Relaxed crystal structures

SrReN3 (R3c), relaxed in r2SCAN:
{"group": "R3c", "cell": {"a": 5.646, "c": 14.077}, "sites": [["Sr", "6a", 0, 0, 0.264], ["Re", "6a", 0, 0, 0.0247], ["N", "18b", 0.51, -0.0026, 0.2465]]}

BiWN3 (R3c), relaxed in r2SCAN:
{"group": "R3c", "cell": {"a": 5.65, "c": 14.302}, "sites": [["Bi", "6a", 0, 0, 0.288], ["W", "6a", 0, 0, 0.0182], ["N", "18b", 0.5619, 0.0058, 0.2411]]}

SrWN3 (P1), relaxed in PBEsol:
{"group": "P1", "cell": {"a": 3.651, "b": 6.276, "c": 6.571, "alpha": 109.56, "beta": 96.51, "gamma": 90.86}, "sites": [["Sr", "1a", 0, 0, 0], ["Sr", "1a", 0.0649, 0.5305, 0.4685], ["W", "1a", 0.512, 0.5011, 0.9931], ["W", "1a", 0.5903, 0.0239, 0.4878], ["N", "1a", -0.0012, 0.4298, 0.0463], ["N", "1a", 0.1147, 0.0507, 0.6243], ["N", "1a", 0.415, 0.1616, 0.787], ["N", "1a", 0.4956, 0.6749, 0.826], ["N", "1a", 0.5416, 0.7243, 0.3019], ["N", "1a", 0.5495, 0.2002, 0.3225]]}

BaWN3 (P1), relaxed in PBEsol:
{"group": "P1", "cell": {"a": 3.701, "b": 6.527, "c": 6.806, "alpha": 111.39, "beta": 95.84, "gamma": 90.91}, "sites": [["Ba", "1a", 0, 0, 0], ["Ba", "1a", 0.052, 0.5382, 0.4741], ["W", "1a", 0.5092, 0.5028, 0.9897], ["W", "1a", 0.5845, 0.0292, 0.4837], ["N", "1a", -0.0091, 0.4378, 0.0419], ["N", "1a", 0.1091, 0.0588, 0.6158], ["N", "1a", 0.4037, 0.1694, 0.777], ["N", "1a", 0.5031, 0.6642, 0.8279], ["N", "1a", 0.5352, 0.737, 0.2917], ["N", "1a", 0.5455, 0.1993, 0.3292]]}

NaReN3 (P1), relaxed in PBEsol:
{"group": "P1", "cell": {"a": 3.561, "b": 6.241, "c": 6.747, "alpha": 111.95, "beta": 98.91, "gamma": 89.14}, "sites": [["Na", "1a", 0, 0, 0], ["Na", "1a", 0.1628, 0.52, 0.4498], ["Re", "1a", 0.4977, 0.5054, 1.0035], ["Re", "1a", 0.6742, 0.0315, 0.4816], ["N", "1a", 0.0325, 0.4265, 0.0447], ["N", "1a", 0.2089, 0.067, 0.6158], ["N", "1a", 0.4997, 0.154, 0.7822], ["N", "1a", 0.4331, 0.6658, 0.8452], ["N", "1a", 0.6326, 0.731, 0.3009], ["N", "1a", 0.6274, 0.2004, 0.3283]]}

CaWN3 (P1), relaxed in PBEsol:
{"group": "P1", "cell": {"a": 3.593, "b": 6.114, "c": 6.453, "alpha": 108.79, "beta": 97.78, "gamma": 90.49}, "sites": [["Ca", "1a", 0, 0, 0], ["Ca", "1a", 0.0945, 0.5147, 0.4645], ["W", "1a", 0.5096, 0.5011, 0.0117], ["W", "1a", 0.6026, 0.0174, 0.5013], ["N", "1a", 0.0063, 0.4162, 0.0603], ["N", "1a", 0.1279, 0.0495, 0.6412], ["N", "1a", 0.4349, 0.1551, 0.8049], ["N", "1a", 0.4708, 0.6841, 0.8433], ["N", "1a", 0.5583, 0.7068, 0.3282], ["N", "1a", 0.5571, 0.1947, 0.3266]]}

CaWN3 (P1), relaxed in r2SCAN:
{"group": "P1", "cell": {"a": 3.606, "b": 6.167, "c": 6.505, "alpha": 109.3, "beta": 97.65, "gamma": 90.64}, "sites": [["Ca", "1a", 0, 0, 0], ["Ca", "1a", 0.0911, 0.5175, 0.4665], ["W", "1a", 0.5089, 0.4989, 0.0111], ["W", "1a", 0.5977, 0.0161, 0.5017], ["N", "1a", 0.0024, 0.4172, 0.0614], ["N", "1a", 0.1244, 0.041, 0.6403], ["N", "1a", 0.4335, 0.1526, 0.8051], ["N", "1a", 0.4741, 0.6786, 0.845], ["N", "1a", 0.5554, 0.7079, 0.328], ["N", "1a", 0.554, 0.193, 0.3319]]}
